Relaxed crystal structures

Ca3La3(BO3)5 (P63mc), relaxed in r2SCAN0:
{"group": "P6_3mc", "cell": {"a": 10.477, "c": 6.368}, "sites": [["Ca", "6c", 0.473, 0.527, 0], ["La", "6c", 0.1564, 0.8436, 0.3207], ["B", "2a", 0, 0, 0.485], ["B", "2b", "1/3", "2/3", 0.335], ["B", "6c", 0.1988, 0.8012, 0.7865], ["O", "6c", 0.0752, 0.9248, 0.9783], ["O", "6c", 0.2263, 0.7737, 0.9837], ["O", "6c", 0.4095, 0.5905, 0.3349], ["O", "12d", 0.0726, 0.3737, 0.6853]]}

Na5LaO4 (Pmmn), relaxed in r2SCAN0:
{"group": "Pmmn", "origin": 2, "cell": {"a": 8.001, "b": 7.541, "c": 5.527}, "sites": [["La", "2a", 0.25, 0.25, 0.2797], ["Na", "2b", 0.25, 0.75, 0.2755], ["Na", "8g", 0.5593, 0.5069, 0.2487], ["O", "4e", 0.25, 0.006, 0.0536], ["O", "4f", 0.0072, 0.25, 0.4984]]}

Ca9La2O9 (I4/mmm), relaxed in r2SCAN:
{"group": "I4/mmm", "cell": {"a": 3.401, "c": 55.331}, "sites": [["Ca", "2a", 0, 0, 0], ["Ca", "4e", 0, 0, 0.4567], ["Ca", "4e", 0, 0, 0.0865], ["Ca", "4e", 0, 0, 0.3702], ["Ca", "4e", 0, 0, 0.1726], ["La", "4e", 0, 0, 0.2767], ["O", "2b", 0, 0, 0.5], ["O", "4e", 0, 0, 0.0433], ["O", "4e", 0, 0, 0.4135], ["O", "4e", 0, 0, 0.1298], ["O", "4e", 0, 0, 0.327]]}

Ca5La2O6 (R-3m), relaxed in r2SCAN0:
{"group": "R-3m", "cell": {"a": 3.459, "c": 61.111}, "sites": [["Ca", "3a", 0, 0, 0], ["Ca", "6c", 0, 0, 0.3779], ["Ca", "6c", 0, 0, 0.2443], ["La", "6c", 0, 0, 0.1377], ["O", "6c", 0, 0, 0.3111], ["O", "6c", 0, 0, 0.0668], ["O", "6c", 0, 0, 0.4442]]}

LaSmTh2O6 (R-3m), relaxed in r2SCAN0:
{"group": "R-3m", "cell": {"a": 3.884, "c": 74.749}, "sites": [["Th", "6c", 0, 0, 0.3552], ["Th", "6c", 0, 0, 0.0657], ["Sm", "6c", 0, 0, 0.7737], ["La", "6c", 0, 0, 0.1453], ["O", "6c", 0, 0, 0.6775], ["O", "6c", 0, 0, 0.033], ["O", "6c", 0, 0, 0.3879], ["O", "6c", 0, 0, 0.743], ["O", "6c", 0, 0, 0.0989], ["O", "6c", 0, 0, 0.4595]]}

La2Sm3Th3O12 (R3m), relaxed in r2SCAN0:
{"group": "R3m", "cell": {"a": 3.881, "c": 75.304}, "sites": [["La", "3a", 0, 0, 0], ["La", "3a", 0, 0, 0.2838], ["Th", "3a", 0, 0, 0.3762], ["Th", "3a", 0, 0, 0.753], ["Th", "3a", 0, 0, 0.1298], ["Sm", "3a", 0, 0, 0.5041], ["Sm", "3a", 0, 0, 0.2081], ["Sm", "3a", 0, 0, 0.5798], ["O", "3a", 0, 0, 0.3424], ["O", "3a", 0, 0, 0.0323], ["O", "3a", 0, 0, 0.7205], ["O", "3a", 0, 0, 0.4085], ["O", "3a", 0, 0, 0.0972], ["O", "3a", 0, 0, 0.7854], ["O", "3a", 0, 0, 0.4737], ["O", "3a", 0, 0, 0.1626], ["O", "3a", 0, 0, 0.8559], ["O", "3a", 0, 0, 0.5489], ["O", "3a", 0, 0, 0.2388], ["O", "3a", 0, 0, 0.9319]]}

La3Sm2ErTh5O17 (R3m), relaxed in r2SCAN0:
{"group": "R3m", "cell": {"a": 3.872, "c": 101.992}, "sites": [["La", "3a", 0, 0, 0], ["La", "3a", 0, 0, 0.7498], ["La", "3a", 0, 0, 0.6352], ["Sm", "3a", 0, 0, 0.6948], ["Sm", "3a", 0, 0, 0.9404], ["Er", "3a", 0, 0, 0.0553], ["Th", "3a", 0, 0, 0.1146], ["Th", "3a", 0, 0, 0.4801], ["Th", "3a", 0, 0, 0.8456], ["Th", "3a", 0, 0, 0.2112], ["Th", "3a", 0, 0, 0.5767], ["O", "3a", 0, 0, 0.3477], ["O", "3a", 0, 0, 0.034], ["O", "3a", 0, 0, 0.7174], ["O", "3a", 0, 0, 0.4021], ["O", "3a", 0, 0, 0.0902], ["O", "3a", 0, 0, 0.7736], ["O", "3a", 0, 0, 0.4563], ["O", "3a", 0, 0, 0.1388], ["O", "3a", 0, 0, 0.8218], ["O", "3a", 0, 0, 0.5043], ["O", "3a", 0, 0, 0.1873], ["O", "3a", 0, 0, 0.8699], ["O", "3a", 0, 0, 0.5528], ["O", "3a", 0, 0, 0.2353], ["O", "3a", 0, 0, 0.918], ["O", "3a", 0, 0, 0.6013], ["O", "3a", 0, 0, 0.2881]]}

Ca13La3O14 (P4mm), relaxed in r2SCAN:
{"group": "P4mm", "cell": {"a": 3.416, "c": 40.075}, "sites": [["Ca", "1a", 0, 0, 0.0005], ["Ca", "1b", 0.5, 0.5, 0.0594], ["Ca", "1a", 0, 0, 0.1191], ["Ca", "1b", 0.5, 0.5, 0.1787], ["Ca", "1a", 0, 0, 0.2383], ["Ca", "1b", 0.5, 0.5, 0.2978], ["Ca", "1a", 0, 0, 0.3574], ["Ca", "1b", 0.5, 0.5, 0.417], ["Ca", "1a", 0, 0, 0.4766], ["Ca", "1b", 0.5, 0.5, 0.5362], ["Ca", "1a", 0, 0, 0.5958], ["Ca", "1b", 0.5, 0.5, 0.6554], ["Ca", "1a", 0, 0, 0.7147], ["La", "1b", 0.5, 0.5, 0.7832], ["La", "1a", 0, 0, 0.8593], ["La", "1b", 0.5, 0.5, 0.9295], ["O", "1b", 0.5, 0.5, -0.0001], ["O", "1a", 0, 0, 0.0595], ["O", "1b", 0.5, 0.5, 0.1191], ["O", "1a", 0, 0, 0.1787], ["O", "1b", 0.5, 0.5, 0.2383], ["O", "1a", 0, 0, 0.2979], ["O", "1b", 0.5, 0.5, 0.3575], ["O", "1a", 0, 0, 0.4171], ["O", "1b", 0.5, 0.5, 0.4767], ["O", "1a", 0, 0, 0.5362], ["O", "1b", 0.5, 0.5, 0.5959], ["O", "1a", 0, 0, 0.6553], ["O", "1b", 0.5, 0.5, 0.7156], ["O", "1a", 0, 0, 0.7724]]}

Ca7La2Y2O9 (I4/mmm), relaxed in r2SCAN:
{"group": "I4/mmm", "cell": {"a": 3.39, "c": 55.73}, "sites": [["Ca", "2a", 0, 0, 0], ["Ca", "4e", 0, 0, 0.457], ["Ca", "4e", 0, 0, 0.0861], ["Ca", "4e", 0, 0, 0.3712], ["Y", "4e", 0, 0, 0.1743], ["La", "4e", 0, 0, 0.2776], ["O", "2b", 0, 0, 0.5], ["O", "4e", 0, 0, 0.0431], ["O", "4e", 0, 0, 0.4141], ["O", "4e", 0, 0, 0.1298], ["O", "4e", 0, 0, 0.33]]}

Ca7La2TbYO9 (Cmmm), relaxed in r2SCAN0:
{"group": "Cmmm", "cell": {"a": 4.794, "b": 55.528, "c": 4.788}, "sites": [["Ca", "2a", 0, 0, 0], ["Ca", "2c", 0.5, 0, 0.5], ["Ca", "4i", 0, 0.457, 0], ["Ca", "4j", 0, 0.043, 0.5], ["Ca", "4i", 0, 0.086, 0], ["Ca", "4j", 0, 0.414, 0.5], ["Ca", "4i", 0, 0.3712, 0], ["Ca", "4j", 0, 0.1287, 0.5], ["Y", "4i", 0, 0.1746, 0], ["Tb", "4j", 0, 0.3252, 0.5], ["La", "4i", 0, 0.2771, 0], ["La", "4j", 0, 0.2237, 0.5], ["O", "2b", 0.5, 0, 0], ["O", "2d", 0, 0, 0.5], ["O", "4i", 0, 0.043, 0], ["O", "4j", 0, 0.457, 0.5], ["O", "4i", 0, 0.4142, 0], ["O", "4j", 0, 0.0858, 0.5], ["O", "4i", 0, 0.1298, 0], ["O", "4j", 0, 0.3704, 0.5], ["O", "4i", 0, 0.3304, 0], ["O", "4j", 0, 0.1695, 0.5]]}

Ca7La2Sm2O9 (I4/mmm), relaxed in r2SCAN:
{"group": "I4/mmm", "cell": {"a": 3.421, "c": 55.832}, "sites": [["Ca", "2a", 0, 0, 0], ["Ca", "4e", 0, 0, 0.4573], ["Ca", "4e", 0, 0, 0.0855], ["Ca", "4e", 0, 0, 0.3719], ["Sm", "4e", 0, 0, 0.1744], ["La", "4e", 0, 0, 0.2764], ["O", "2b", 0, 0, 0.5], ["O", "4e", 0, 0, 0.0428], ["O", "4e", 0, 0, 0.4146], ["O", "4e", 0, 0, 0.1287], ["O", "4e", 0, 0, 0.3307]]}

Ca8La2SmO9 (Cmmm), relaxed in r2SCAN0:
{"group": "Cmmm", "cell": {"a": 4.8, "b": 56.24, "c": 4.804}, "sites": [["Ca", "2a", 0, 0, 0], ["Ca", "2c", 0.5, 0, 0.5], ["Ca", "4i", 0, 0.4576, 0], ["Ca", "4j", 0, 0.0424, 0.5], ["Ca", "4i", 0, 0.0848, 0], ["Ca", "4j", 0, 0.4152, 0.5], ["Ca", "4i", 0, 0.3729, 0], ["Ca", "4j", 0, 0.1271, 0.5], ["Ca", "4i", 0, 0.1704, 0], ["Sm", "4j", 0, 0.3274, 0.5], ["La", "4i", 0, 0.2789, 0], ["La", "4j", 0, 0.2222, 0.5], ["O", "2b", 0.5, 0, 0], ["O", "2d", 0, 0, 0.5], ["O", "4i", 0, 0.0424, 0], ["O", "4j", 0, 0.4575, 0.5], ["O", "4i", 0, 0.4153, 0], ["O", "4j", 0, 0.0847, 0.5], ["O", "4i", 0, 0.1271, 0], ["O", "4j", 0, 0.372, 0.5], ["O", "4i", 0, 0.3316, 0], ["O", "4j", 0, 0.1683, 0.5]]}

Ca7La2SmLuO9 (Cmmm), relaxed in r2SCAN0:
{"group": "Cmmm", "cell": {"a": 4.795, "b": 56.055, "c": 4.783}, "sites": [["Ca", "2a", 0, 0, 0], ["Ca", "2c", 0.5, 0, 0.5], ["Ca", "4i", 0, 0.4574, 0], ["Ca", "4j", 0, 0.0426, 0.5], ["Ca", "4i", 0, 0.0852, 0], ["Ca", "4j", 0, 0.4148, 0.5], ["Ca", "4i", 0, 0.3724, 0], ["Ca", "4j", 0, 0.1276, 0.5], ["Lu", "4i", 0, 0.1722, 0], ["Sm", "4j", 0, 0.3262, 0.5], ["La", "4i", 0, 0.2801, 0], ["La", "4j", 0, 0.2214, 0.5], ["O", "2b", 0.5, 0, 0], ["O", "2d", 0, 0, 0.5], ["O", "4i", 0, 0.0427, 0], ["O", "4j", 0, 0.4575, 0.5], ["O", "4i", 0, 0.415, 0], ["O", "4j", 0, 0.085, 0.5], ["O", "4i", 0, 0.1294, 0], ["O", "4j", 0, 0.3725, 0.5], ["O", "4i", 0, 0.3317, 0], ["O", "4j", 0, 0.168, 0.5]]}

Ca12La3SmO14 (P4mm), relaxed in r2SCAN:
{"group": "P4mm", "cell": {"a": 3.425, "c": 40.189}, "sites": [["Sm", "1a", 0, 0, 0.0011], ["Ca", "1b", 0.5, 0.5, 0.0653], ["Ca", "1a", 0, 0, 0.1244], ["Ca", "1b", 0.5, 0.5, 0.1838], ["Ca", "1a", 0, 0, 0.2432], ["Ca", "1b", 0.5, 0.5, 0.3025], ["Ca", "1a", 0, 0, 0.3619], ["Ca", "1b", 0.5, 0.5, 0.4212], ["Ca", "1a", 0, 0, 0.4806], ["Ca", "1b", 0.5, 0.5, 0.5399], ["Ca", "1a", 0, 0, 0.5992], ["Ca", "1b", 0.5, 0.5, 0.6586], ["Ca", "1a", 0, 0, 0.7177], ["La", "1b", 0.5, 0.5, 0.7857], ["La", "1a", 0, 0, 0.8605], ["La", "1b", 0.5, 0.5, 0.9327], ["O", "1b", 0.5, 0.5, 0.008], ["O", "1a", 0, 0, 0.0643], ["O", "1b", 0.5, 0.5, 0.1245], ["O", "1a", 0, 0, 0.1836], ["O", "1b", 0.5, 0.5, 0.243], ["O", "1a", 0, 0, 0.3024], ["O", "1b", 0.5, 0.5, 0.3617], ["O", "1a", 0, 0, 0.4211], ["O", "1b", 0.5, 0.5, 0.4804], ["O", "1a", 0, 0, 0.5398], ["O", "1b", 0.5, 0.5, 0.5991], ["O", "1a", 0, 0, 0.6583], ["O", "1b", 0.5, 0.5, 0.7183], ["O", "1a", 0, 0, 0.7753]]}

Ca11La3Sm2O14 (P4mm), relaxed in r2SCAN0:
{"group": "P4mm", "cell": {"a": 3.43, "c": 39.931}, "sites": [["Sm", "1a", 0, 0, 0], ["Ca", "1b", 0.5, 0.5, 0.0645], ["Ca", "1a", 0, 0, 0.1236], ["Ca", "1b", 0.5, 0.5, 0.1831], ["Ca", "1a", 0, 0, 0.2424], ["Ca", "1b", 0.5, 0.5, 0.3018], ["Ca", "1a", 0, 0, 0.3612], ["Ca", "1b", 0.5, 0.5, 0.4206], ["Ca", "1a", 0, 0, 0.48], ["Ca", "1b", 0.5, 0.5, 0.5394], ["Ca", "1a", 0, 0, 0.5988], ["Ca", "1b", 0.5, 0.5, 0.658], ["Sm", "1a", 0, 0, 0.7204], ["La", "1b", 0.5, 0.5, 0.7869], ["La", "1a", 0, 0, 0.8579], ["La", "1b", 0.5, 0.5, 0.932], ["O", "1b", 0.5, 0.5, 0.0073], ["O", "1a", 0, 0, 0.0637], ["O", "1b", 0.5, 0.5, 0.124], ["O", "1a", 0, 0, 0.1831], ["O", "1b", 0.5, 0.5, 0.2426], ["O", "1a", 0, 0, 0.302], ["O", "1b", 0.5, 0.5, 0.3614], ["O", "1a", 0, 0, 0.4207], ["O", "1b", 0.5, 0.5, 0.4801], ["O", "1a", 0, 0, 0.5395], ["O", "1b", 0.5, 0.5, 0.5989], ["O", "1a", 0, 0, 0.6586], ["O", "1b", 0.5, 0.5, 0.7175], ["O", "1a", 0, 0, 0.7814]]}
